Relaxed surfaces of Ba3MoN4 (Pbca)

Miller indices refer to the conventional cell with roughly a = 10.4 Å, b = 12.2 Å, c = 10.9 Å. A slab's termination, or an adsorbate's site, needn't be the most stable one. Unless it was free, the lattice is the bulk crystal's, which may come from another functional.

A (021) slab with CO added as an adsorbate (48 Ba, 1 C, 16 Mo, 64 N and 1 O atoms), relaxed in r2SCAN with the first 64 atoms held:
130
Lattice="10.3995 0 0 0 24.9292 0 0 0 26.242" pbc="T T F"
Ba 8.053 0.118 6.779
Ba 7.546 12.583 6.779
N 6.635 8.918 6.947
N 8.964 21.383 6.947
N 7.097 2.535 7.048
Ba 7.494 6.346 6.974
N 8.502 15 7.048
Ba 8.105 18.811 6.974
N 9.532 4.379 7.694
N 6.067 16.843 7.694
Ba 4.186 8.768 7.875
Ba 1.014 21.233 7.875
Ba 1.316 2.609 8.28
Mo 8.334 3.104 8.29
Ba 4.981 3.475 8.279
Ba 3.883 15.073 8.28
Mo 7.265 15.568 8.29
Ba 0.219 15.939 8.279
Mo 7.432 9.304 8.543
Mo 8.167 21.769 8.543
N 9.333 1.536 8.637
N 8.344 10.96 8.609
N 6.266 14 8.637
N 7.255 23.425 8.609
N 4.729 6.13 8.665
Ba 0.499 9.686 8.659
N 0.471 18.595 8.665
Ba 4.701 22.151 8.659
N 8.594 7.86 8.842
N 7.005 20.325 8.842
N 3.024 11.16 8.922
N 2.176 23.624 8.922
N 3.816 1.385 9.524
N 1.384 13.85 9.524
N 2.169 7.584 9.55
N 3.031 20.048 9.55
N 7.3 3.767 9.737
Ba 10.261 5.942 9.661
N 8.299 16.231 9.737
Ba 5.338 18.406 9.661
N 6.073 9.23 9.836
N 9.526 21.695 9.836
N 2.316 4.508 9.888
Mo 3.298 6.122 9.877
N 2.884 16.973 9.888
Mo 1.902 18.587 9.877
Ba 5.535 11.866 10.078
Mo 2.092 12.219 10.129
Ba 10.065 24.33 10.078
Mo 3.108 24.683 10.129
Ba 6.456 0.649 10.252
Ba 9.143 13.113 10.252
Ba 6.618 6.539 10.644
Ba 8.981 19.003 10.644
N 0.7 11.149 10.813
N 4.499 23.614 10.813
N 4.028 6.475 11.542
Ba 3.208 9.125 11.549
N 1.171 18.94 11.542
Ba 1.992 21.59 11.549
N 1.985 0.198 11.55
N 3.215 12.662 11.55
Ba 3.223 2.779 11.809
Ba 1.976 15.244 11.809
Ba 8.474 9.576 11.908
Ba 7.188 22.151 11.929
Ba 8.407 3.33 12.193
N 9.216 5.993 12.191
Ba 7.243 15.84 12.241
N 6.427 18.471 12.2
N 8.413 24.731 12.185
N 7.217 12.286 12.263
N 5.901 1.313 12.925
N 9.656 13.784 13.016
Ba 1.405 5.916 13.086
Ba 3.837 18.432 13.084
Ba 1.288 11.8 13.501
Ba 3.944 24.278 13.487
Mo 7.291 0.242 13.609
Ba 4.799 13.042 13.559
Ba 0.33 0.586 13.658
Mo 8.325 12.591 13.693
N 8.15 20.436 13.828
N 0.862 3.207 13.903
Mo 8.494 6.322 13.87
N 7.544 7.947 13.865
N 1.92 8.542 13.95
N 4.562 15.728 13.942
Mo 7.153 18.838 13.868
N 3.103 21.155 14.012
Ba 5.064 6.491 14.072
N 9.16 11.024 14.05
Ba 0.184 18.989 14.076
N 7.356 4.862 14.184
N 8.269 17.371 14.216
N 6.585 23.538 14.21
N 4.046 10.722 14.634
N 8.222 1.292 14.82
N 1.951 17.078 14.775
N 3.394 4.574 14.885
N 2.287 13.981 15.038
N 3.142 1.48 15.121
Ba 5.694 2.767 15.085
N 9.91 6.3 15.095
Ba 10.096 15.259 15.086
N 5.732 18.859 15.09
N 1.065 23.39 15.106
Mo 2.228 3.134 15.187
Mo 3.137 15.67 15.158
Mo 3.022 9.292 15.287
N 7.777 13.941 15.348
Ba 6.351 9.867 15.442
C 7.023 12.891 15.44
Ba 10.1 8.958 15.513
Ba 5.426 21.487 15.48
Mo 2.068 21.83 15.457
Ba 9.092 22.315 15.47
Ba 9.382 3.672 15.871
N 4.218 8.059 15.996
Ba 6.298 16.327 16.04
N 0.871 20.556 16.055
O 6.067 12.63 16.291
N 1.886 10.064 16.512
Ba 2.277 6.095 16.74
Ba 2.927 18.619 16.748
N 3.303 22.404 16.698
N 1.436 3.502 16.788
Ba 3.279 12.327 16.793
N 3.816 16.123 16.788
Ba 2.334 24.826 16.968

A (021) slab with CO added as an adsorbate (48 Ba, 1 C, 16 Mo, 64 N and 1 O atoms), relaxed in r2SCAN with the first 64 atoms held:
130
Lattice="10.3995 0 0 0 24.9292 0 0 0 26.242" pbc="T T F"
Ba 8.053 0.118 6.779
Ba 7.546 12.583 6.779
N 6.635 8.918 6.947
N 8.964 21.383 6.947
N 7.097 2.535 7.048
Ba 7.494 6.346 6.974
N 8.502 15 7.048
Ba 8.105 18.811 6.974
N 9.532 4.379 7.694
N 6.067 16.843 7.694
Ba 4.186 8.768 7.875
Ba 1.014 21.233 7.875
Ba 1.316 2.609 8.28
Mo 8.334 3.104 8.29
Ba 4.981 3.475 8.279
Ba 3.883 15.073 8.28
Mo 7.265 15.568 8.29
Ba 0.219 15.939 8.279
Mo 7.432 9.304 8.543
Mo 8.167 21.769 8.543
N 9.333 1.536 8.637
N 8.344 10.96 8.609
N 6.266 14 8.637
N 7.255 23.425 8.609
N 4.729 6.13 8.665
Ba 0.499 9.686 8.659
N 0.471 18.595 8.665
Ba 4.701 22.151 8.659
N 8.594 7.86 8.842
N 7.005 20.325 8.842
N 3.024 11.16 8.922
N 2.176 23.624 8.922
N 3.816 1.385 9.524
N 1.384 13.85 9.524
N 2.169 7.584 9.55
N 3.031 20.048 9.55
N 7.3 3.767 9.737
Ba 10.261 5.942 9.661
N 8.299 16.231 9.737
Ba 5.338 18.406 9.661
N 6.073 9.23 9.836
N 9.526 21.695 9.836
N 2.316 4.508 9.888
Mo 3.298 6.122 9.877
N 2.884 16.973 9.888
Mo 1.902 18.587 9.877
Ba 5.535 11.866 10.078
Mo 2.092 12.219 10.129
Ba 10.065 24.33 10.078
Mo 3.108 24.683 10.129
Ba 6.456 0.649 10.252
Ba 9.143 13.113 10.252
Ba 6.618 6.539 10.644
Ba 8.981 19.003 10.644
N 0.7 11.149 10.813
N 4.499 23.614 10.813
N 4.028 6.475 11.542
Ba 3.208 9.125 11.549
N 1.171 18.94 11.542
Ba 1.992 21.59 11.549
N 1.985 0.198 11.55
N 3.215 12.662 11.55
Ba 3.223 2.779 11.809
Ba 1.976 15.244 11.809
Ba 8.414 9.691 11.938
Ba 7.202 22.151 11.924
Ba 8.418 3.34 12.193
N 9.228 5.993 12.202
N 7.177 12.272 12.192
Ba 7.192 15.789 12.176
N 6.373 18.461 12.165
N 8.422 24.732 12.198
N 5.905 1.296 12.936
N 9.694 13.771 12.929
Ba 1.418 5.939 13.092
Ba 3.831 18.401 13.223
Ba 1.244 11.806 13.484
Ba 3.965 24.277 13.487
Mo 7.299 0.233 13.624
Mo 8.297 12.717 13.617
Ba 0.333 0.593 13.66
Ba 4.864 13.071 13.667
Mo 7.178 18.815 13.794
N 8.188 20.414 13.753
N 0.866 3.239 13.891
Mo 8.5 6.342 13.869
N 7.518 7.955 13.86
N 4.334 15.739 13.933
N 2.106 8.7 14.007
Ba 5.063 6.536 14.082
N 8.305 17.342 14.09
Ba 0.165 18.939 14.066
N 3.108 21.244 14.07
N 7.37 4.879 14.191
N 8.992 11.08 14.234
N 6.599 23.524 14.239
N 8.225 1.309 14.82
N 7.37 13.796 14.81
N 3.384 4.621 14.896
N 1.762 17.016 14.98
N 5.789 18.825 15.025
N 3.154 1.516 15.095
Ba 5.711 2.785 15.068
N 9.931 6.331 15.081
N 4.158 10.92 15.108
N 2.077 13.931 15.071
Ba 9.878 15.244 15.096
N 1.145 23.414 15.117
Mo 2.233 3.166 15.175
Mo 2.962 15.587 15.205
Ba 10.185 8.993 15.463
Mo 3.139 9.365 15.456
Ba 6.53 9.861 15.474
Ba 5.5 21.406 15.548
Mo 2.142 21.882 15.519
Ba 9.089 22.303 15.489
Ba 9.388 3.692 15.867
Ba 6.2 16.233 15.878
N 4.311 8.07 16.066
N 0.87 20.567 16.222
N 1.899 9.947 16.686
N 3.343 22.503 16.703
N 1.444 3.484 16.787
Ba 2.307 6.124 16.767
N 3.717 15.869 16.842
Ba 2.326 0.013 16.958
Ba 2.875 12.373 16.956
C 10.253 20.108 16.988
Ba 2.452 18.239 17.185
O 10.351 18.963 17.567

A (021) slab (48 Ba, 16 Mo and 64 N atoms), relaxed in HSE06+D4 with the first 64 atoms held:
128
Lattice="10.3995 0 0 0 24.9292 0 0 0 26.242" pbc="T T F"
Ba 8.053 0.118 6.779
Ba 7.546 12.583 6.779
N 6.635 8.918 6.947
N 8.964 21.383 6.947
N 7.097 2.535 7.048
Ba 7.494 6.346 6.974
N 8.502 15 7.048
Ba 8.105 18.811 6.974
N 9.532 4.379 7.694
N 6.067 16.843 7.694
Ba 4.186 8.768 7.875
Ba 1.014 21.233 7.875
Ba 1.316 2.609 8.28
Mo 8.334 3.104 8.29
Ba 4.981 3.475 8.279
Ba 3.883 15.073 8.28
Mo 7.265 15.568 8.29
Ba 0.219 15.939 8.279
Mo 7.432 9.304 8.543
Mo 8.167 21.769 8.543
N 9.333 1.536 8.637
N 8.344 10.96 8.609
N 6.266 14 8.637
N 7.255 23.425 8.609
N 4.729 6.13 8.665
Ba 0.499 9.686 8.659
N 0.471 18.595 8.665
Ba 4.701 22.151 8.659
N 8.594 7.86 8.842
N 7.005 20.325 8.842
N 3.024 11.16 8.922
N 2.176 23.624 8.922
N 3.816 1.385 9.524
N 1.384 13.85 9.524
N 2.169 7.584 9.55
N 3.031 20.048 9.55
N 7.3 3.767 9.737
Ba 10.261 5.942 9.661
N 8.299 16.231 9.737
Ba 5.338 18.406 9.661
N 6.073 9.23 9.836
N 9.526 21.695 9.836
N 2.316 4.508 9.888
Mo 3.298 6.122 9.877
N 2.884 16.973 9.888
Mo 1.902 18.587 9.877
Ba 5.535 11.866 10.078
Mo 2.092 12.219 10.129
Ba 10.065 24.33 10.078
Mo 3.108 24.683 10.129
Ba 6.456 0.649 10.252
Ba 9.143 13.113 10.252
Ba 6.618 6.539 10.644
Ba 8.981 19.003 10.644
N 0.7 11.149 10.813
N 4.499 23.614 10.813
N 4.028 6.475 11.542
Ba 3.208 9.125 11.549
N 1.171 18.94 11.542
Ba 1.992 21.59 11.549
N 1.985 0.198 11.55
N 3.215 12.662 11.55
Ba 3.223 2.779 11.809
Ba 1.976 15.244 11.809
Ba 8.419 9.7 11.896
Ba 7.18 22.165 11.896
Ba 8.42 3.338 12.145
Ba 7.179 15.802 12.145
N 9.237 5.949 12.153
N 7.187 12.263 12.156
N 6.362 18.413 12.153
N 8.412 24.728 12.156
N 5.907 1.29 12.896
N 9.692 13.754 12.896
Ba 1.412 5.912 13.042
Ba 3.787 18.377 13.042
Ba 1.229 11.826 13.441
Ba 3.97 24.29 13.441
Mo 7.301 0.237 13.57
Ba 0.329 0.59 13.612
Mo 8.299 12.701 13.57
Ba 4.871 13.055 13.612
N 0.88 3.208 13.843
Mo 8.504 6.322 13.797
N 7.522 7.921 13.758
N 4.319 15.673 13.843
Mo 7.095 18.787 13.797
N 8.078 20.385 13.758
N 2.074 8.669 13.93
N 3.126 21.133 13.93
Ba 5.076 6.476 14.028
Ba 0.123 18.941 14.028
N 7.386 4.871 14.129
N 8.213 17.336 14.129
N 8.994 11.075 14.167
N 6.605 23.54 14.167
N 8.218 1.297 14.759
N 3.387 4.577 14.805
N 7.381 13.761 14.759
N 1.813 17.042 14.805
Ba 5.697 2.765 15.002
N 9.925 6.327 14.995
N 4.115 10.887 14.981
Ba 9.902 15.23 15.002
N 5.674 18.792 14.995
N 1.085 23.352 14.981
N 3.141 1.502 15.069
Mo 2.232 3.148 15.122
N 2.059 13.967 15.069
Mo 2.968 15.612 15.122
Mo 3.12 9.335 15.343
Ba 6.482 9.804 15.348
Mo 2.079 21.8 15.343
Ba 9.117 22.269 15.348
Ba 10.185 8.976 15.359
Ba 5.414 21.441 15.359
Ba 9.4 3.685 15.771
Ba 6.199 16.149 15.771
N 4.323 8.078 15.931
N 0.876 20.543 15.931
Ba 2.276 6.094 16.65
N 1.9 9.912 16.576
Ba 2.923 18.558 16.65
N 3.3 22.377 16.576
N 1.44 3.559 16.695
N 3.76 16.024 16.695
Ba 2.848 12.301 16.843
Ba 2.352 24.765 16.843

A (021) slab with CO added as an adsorbate (48 Ba, 1 C, 16 Mo, 64 N and 1 O atoms), relaxed in HSE06+D4 with the first 64 atoms held:
130
Lattice="10.3995 0 0 0 24.9292 0 0 0 26.242" pbc="T T F"
Ba 8.053 0.118 6.779
Ba 7.546 12.583 6.779
N 6.635 8.918 6.947
N 8.964 21.383 6.947
N 7.097 2.535 7.048
Ba 7.494 6.346 6.974
N 8.502 15 7.048
Ba 8.105 18.811 6.974
N 9.532 4.379 7.694
N 6.067 16.843 7.694
Ba 4.186 8.768 7.875
Ba 1.014 21.233 7.875
Ba 1.316 2.609 8.28
Mo 8.334 3.104 8.29
Ba 4.981 3.475 8.279
Ba 3.883 15.073 8.28
Mo 7.265 15.568 8.29
Ba 0.219 15.939 8.279
Mo 7.432 9.304 8.543
Mo 8.167 21.769 8.543
N 9.333 1.536 8.637
N 8.344 10.96 8.609
N 6.266 14 8.637
N 7.255 23.425 8.609
N 4.729 6.13 8.665
Ba 0.499 9.686 8.659
N 0.471 18.595 8.665
Ba 4.701 22.151 8.659
N 8.594 7.86 8.842
N 7.005 20.325 8.842
N 3.024 11.16 8.922
N 2.176 23.624 8.922
N 3.816 1.385 9.524
N 1.384 13.85 9.524
N 2.169 7.584 9.55
N 3.031 20.048 9.55
N 7.3 3.767 9.737
Ba 10.261 5.942 9.661
N 8.299 16.231 9.737
Ba 5.338 18.406 9.661
N 6.073 9.23 9.836
N 9.526 21.695 9.836
N 2.316 4.508 9.888
Mo 3.298 6.122 9.877
N 2.884 16.973 9.888
Mo 1.902 18.587 9.877
Ba 5.535 11.866 10.078
Mo 2.092 12.219 10.129
Ba 10.065 24.33 10.078
Mo 3.108 24.683 10.129
Ba 6.456 0.649 10.252
Ba 9.143 13.113 10.252
Ba 6.618 6.539 10.644
Ba 8.981 19.003 10.644
N 0.7 11.149 10.813
N 4.499 23.614 10.813
N 4.028 6.475 11.542
Ba 3.208 9.125 11.549
N 1.171 18.94 11.542
Ba 1.992 21.59 11.549
N 1.985 0.198 11.55
N 3.215 12.662 11.55
Ba 3.223 2.779 11.809
Ba 1.976 15.244 11.809
Ba 8.471 9.583 11.862
Ba 7.196 22.166 11.887
Ba 8.417 3.325 12.139
N 9.231 5.943 12.142
N 6.411 18.42 12.148
N 7.214 12.262 12.23
Ba 7.228 15.832 12.184
N 8.42 24.724 12.153
N 5.916 1.278 12.896
Ba 1.403 5.904 13.04
N 9.644 13.753 12.981
Ba 3.838 18.414 13.042
Ba 3.975 24.281 13.437
Ba 1.263 11.803 13.452
Ba 4.794 13.032 13.519
Mo 7.308 0.226 13.569
Ba 0.333 0.577 13.611
Mo 8.313 12.563 13.643
N 8.149 20.39 13.722
N 0.885 3.181 13.845
Mo 8.502 6.298 13.795
N 7.549 7.908 13.761
Mo 7.145 18.809 13.789
N 1.899 8.525 13.877
N 4.53 15.697 13.883
N 3.149 21.137 13.929
Ba 5.084 6.442 14.015
N 9.15 11.01 13.989
Ba 0.16 18.919 14.015
N 7.376 4.846 14.114
N 8.245 17.35 14.142
N 6.616 23.525 14.161
N 4.025 10.686 14.527
N 1.933 17.036 14.699
N 8.223 1.28 14.765
N 3.402 4.545 14.8
Ba 5.705 2.747 15.008
N 9.905 6.291 15.007
N 2.277 13.965 14.993
Ba 10.072 15.214 15.019
N 5.738 18.846 15.001
N 1.094 23.337 14.972
N 3.147 1.473 15.069
Mo 2.24 3.122 15.119
Mo 3.119 15.647 15.091
Mo 3.013 9.265 15.186
Ba 6.328 9.83 15.312
N 7.741 13.914 15.261
Mo 2.092 21.794 15.34
Ba 9.13 22.256 15.338
Ba 10.113 8.935 15.413
C 7.025 12.844 15.372
Ba 5.427 21.464 15.379
Ba 9.409 3.667 15.772
N 4.213 8.042 15.873
Ba 6.268 16.319 15.935
N 0.896 20.525 15.92
O 6.08 12.548 16.208
N 1.897 10.027 16.414
Ba 2.3 6.071 16.643
N 3.301 22.371 16.584
N 1.449 3.527 16.693
Ba 3.263 12.268 16.689
N 3.802 16.128 16.694
Ba 2.895 18.582 16.658
Ba 2.344 24.762 16.848

A (100) slab (24 Ba, 8 Mo and 32 N atoms), relaxed in r2SCAN:
64
Lattice="10.8769 0 0 0 12.1751 0 0 0 25.5494" pbc="T T F"
Ba 1.348 1.179 8.027
Ba 6.787 4.908 8.027
N 3.731 0.088 8.5
N 9.17 5.999 8.5
N 5.613 2.662 8.897
N 0.174 3.426 8.897
Ba 0.154 7.903 9.043
Ba 5.592 10.36 9.043
Mo 4.451 1.385 9.615
Mo 9.889 4.703 9.615
N 5.532 6.439 9.623
N 0.094 11.824 9.623
Ba 7.883 1.479 9.764
Ba 2.445 4.609 9.764
N 2.75 8.094 9.863
N 8.189 10.168 9.863
N 3.036 2.167 10.59
N 8.475 3.921 10.59
Mo 4.308 7.417 10.66
Ba 7.805 7.583 10.729
Ba 2.367 10.68 10.729
Mo 9.747 10.845 10.66
N 5.534 0.404 10.794
N 0.096 5.684 10.794
N 5.297 8.823 11.393
N 10.736 9.44 11.393
Ba 0.344 1.76 11.538
Ba 5.783 4.327 11.538
N 3.794 6.274 12.046
N 9.233 11.989 12.046
Ba 1.362 7.378 12.474
Ba 6.801 10.885 12.474
Ba 4.076 1.29 13.075
Ba 9.515 4.797 13.075
N 1.644 0.186 13.504
N 7.083 5.901 13.504
Ba 5.094 7.848 14.011
Ba 10.533 10.415 14.011
N 0.141 2.735 14.157
N 5.58 3.353 14.157
Ba 8.51 1.495 14.82
Ba 3.072 4.592 14.82
N 10.781 6.491 14.755
N 5.343 11.771 14.755
Mo 1.13 1.33 14.889
Mo 6.569 4.758 14.889
N 2.402 8.254 14.959
N 7.841 10.008 14.959
N 2.688 2.007 15.686
N 8.127 4.081 15.686
Ba 8.432 7.566 15.785
Ba 2.994 10.696 15.785
N 10.783 0.351 15.926
N 5.345 5.737 15.926
Mo 0.987 7.472 15.934
Mo 6.426 10.79 15.934
Ba 5.285 1.815 16.507
Ba 10.723 4.272 16.507
N 10.703 8.749 16.652
N 5.264 9.514 16.652
N 1.707 6.176 17.049
N 7.146 12.087 17.049
Ba 4.09 7.267 17.523
Ba 9.529 10.996 17.523

A (102) slab (72 Ba, 24 Mo and 96 N atoms), relaxed in r2SCAN:
192
Lattice="12.1751 0 0 0 23.4713 0 0 0 29.6052" pbc="T T F"
Ba 10.644 11.016 8.049
Ba 7.618 22.752 8.049
N 7.126 11.359 8.217
N 11.136 23.094 8.217
Ba 7.006 8.718 8.52
Ba 11.257 20.454 8.52
Ba 7.448 2.767 8.641
N 8.126 5.819 8.635
Ba 10.815 14.503 8.641
N 10.136 17.555 8.635
Ba 1.167 1.381 8.664
Ba 4.92 13.116 8.664
Ba 4.241 5.029 8.754
Ba 1.846 16.765 8.754
N 5.635 0.868 8.934
N 3.196 10.938 8.878
N 0.453 12.604 8.934
N 2.891 22.674 8.878
N 11.996 4.248 9.126
Ba 10.625 6.435 9.108
N 6.266 15.984 9.126
Ba 7.638 18.171 9.108
N 0.171 9.696 9.19
N 5.917 21.432 9.19
N 2.269 6.186 9.543
Mo 1.464 11.07 9.458
N 3.819 17.921 9.543
Mo 4.624 22.805 9.458
N 8.933 1.073 9.874
Mo 7.793 11.696 9.867
N 9.33 12.809 9.874
Mo 10.469 23.431 9.867
N 2.606 3.406 10.222
Mo 1.297 4.734 10.159
N 3.481 15.141 10.222
Mo 4.791 16.47 10.159
Mo 7.387 5.775 10.324
Mo 10.875 17.51 10.324
N 6.222 7.213 10.492
N 8.333 10.008 10.5
N 12.041 18.949 10.492
N 9.93 21.744 10.5
N 6.41 4.175 10.63
N 11.853 15.911 10.63
N 11.836 0.796 10.868
N 6.426 12.531 10.868
Ba 10.367 3.221 10.975
Ba 7.895 14.957 10.975
Ba 1.299 8.117 11.195
Ba 4.41 10.353 11.155
Ba 4.788 19.853 11.195
Ba 1.677 22.088 11.155
Ba 4.708 2.129 11.331
N 1.704 11.133 11.313
Ba 1.379 13.864 11.331
N 4.383 22.868 11.313
N 8.791 5.921 11.552
N 9.472 17.656 11.552
Ba 10.854 11.044 11.673
Ba 7.408 22.78 11.673
N 0.651 5.181 11.859
N 5.437 16.917 11.859
Ba 4.25 5.954 12.146
Ba 1.837 17.69 12.146
Ba 7.805 8.377 12.526
Ba 10.458 20.112 12.526
N 3.415 8.414 12.881
N 2.673 20.15 12.881
N 11.711 8.787 13.232
N 6.552 20.523 13.232
Ba 10.846 0.286 13.402
Ba 1.489 3.179 13.354
Ba 7.461 4.11 13.445
Ba 10.89 6.11 13.427
Ba 7.417 12.022 13.402
Ba 4.599 14.914 13.354
Ba 10.801 15.845 13.445
Ba 7.372 17.846 13.427
N 5.916 1.545 13.719
N 9.91 3.054 13.679
N 0.172 13.28 13.719
N 8.353 14.79 13.679
N 3.946 3.895 13.997
N 5.669 10.1 13.957
Ba 1.711 10.733 13.988
N 2.141 15.63 13.997
N 0.418 21.835 13.957
Ba 4.376 22.468 13.988
N 5.805 7.089 14.155
Mo 4.659 8.565 14.243
N 9.471 10.533 14.214
N 0.283 18.825 14.155
Mo 1.428 20.301 14.243
N 8.792 22.268 14.214
Mo 10.787 9.335 14.749
Mo 7.475 21.071 14.749
Mo 4.7 2.4 14.857
Mo 1.388 14.136 14.857
N 3.383 1.203 15.391
Mo 10.747 3.171 15.362
N 2.704 12.939 15.391
Mo 7.516 14.906 15.362
N 11.893 4.647 15.451
N 6.37 16.382 15.451
Ba 7.799 1.003 15.618
N 11.757 1.636 15.649
N 10.034 7.841 15.608
Ba 10.464 12.739 15.618
N 6.506 13.372 15.649
N 8.229 19.577 15.608
N 3.822 8.682 15.926
N 12.003 10.191 15.886
N 2.266 20.417 15.926
N 6.259 21.927 15.886
Ba 4.803 5.625 16.178
Ba 1.374 7.626 16.16
Ba 4.758 11.45 16.203
Ba 1.285 17.361 16.178
Ba 4.714 19.362 16.16
Ba 1.329 23.185 16.203
Ba 7.576 8.557 16.251
Ba 10.686 20.293 16.251
N 5.623 2.948 16.373
N 0.464 14.684 16.373
N 9.502 3.321 16.725
N 8.76 15.057 16.725
Ba 1.717 3.359 17.079
Ba 4.37 15.095 17.079
Ba 10.338 5.782 17.459
Ba 7.925 17.517 17.459
N 6.739 6.554 17.746
N 11.524 18.29 17.746
Ba 4.767 0.692 17.932
Ba 1.321 12.427 17.932
N 2.703 5.815 18.053
N 3.384 17.551 18.053
N 7.792 0.603 18.293
Ba 10.796 9.607 18.274
N 10.471 12.339 18.293
Ba 7.467 21.343 18.274
Ba 7.387 3.619 18.41
Ba 10.876 15.354 18.41
Ba 10.498 1.383 18.45
Ba 7.765 13.119 18.45
Ba 4.28 8.515 18.63
Ba 1.808 20.25 18.63
N 5.749 10.94 18.737
N 0.339 22.676 18.737
N 0.323 7.56 18.975
N 5.765 19.296 18.975
N 2.245 1.728 19.105
N 0.134 4.522 19.114
N 3.842 13.463 19.105
N 5.953 16.258 19.114
Mo 1.3 5.961 19.281
Mo 4.788 17.697 19.281
Mo 7.385 7.001 19.446
N 8.694 8.33 19.383
Mo 10.878 18.737 19.446
N 9.569 20.066 19.383
Mo 1.706 0.04 19.738
N 2.845 10.662 19.731
Mo 4.382 11.776 19.738
N 3.242 22.398 19.731
Mo 7.551 0.666 20.147
N 8.357 5.55 20.062
Mo 10.712 12.402 20.147
N 9.906 17.286 20.062
N 6.258 2.04 20.415
N 12.004 13.776 20.415
Ba 4.537 5.301 20.497
N 5.909 7.488 20.479
Ba 1.55 17.036 20.497
N 0.179 19.223 20.479
N 9.284 0.798 20.727
N 11.722 10.867 20.671
N 8.979 12.533 20.727
N 6.54 22.603 20.671
Ba 10.329 6.706 20.852
Ba 7.255 10.355 20.942
Ba 7.934 18.442 20.852
Ba 11.008 22.091 20.942
N 2.039 5.916 20.97
Ba 1.36 8.968 20.964
N 4.049 17.652 20.97
Ba 4.727 20.704 20.964
Ba 0.918 3.017 21.085
Ba 5.169 14.753 21.085
N 1.039 0.377 21.389
N 5.049 12.113 21.389
Ba 4.557 0.719 21.556
Ba 1.531 12.455 21.556
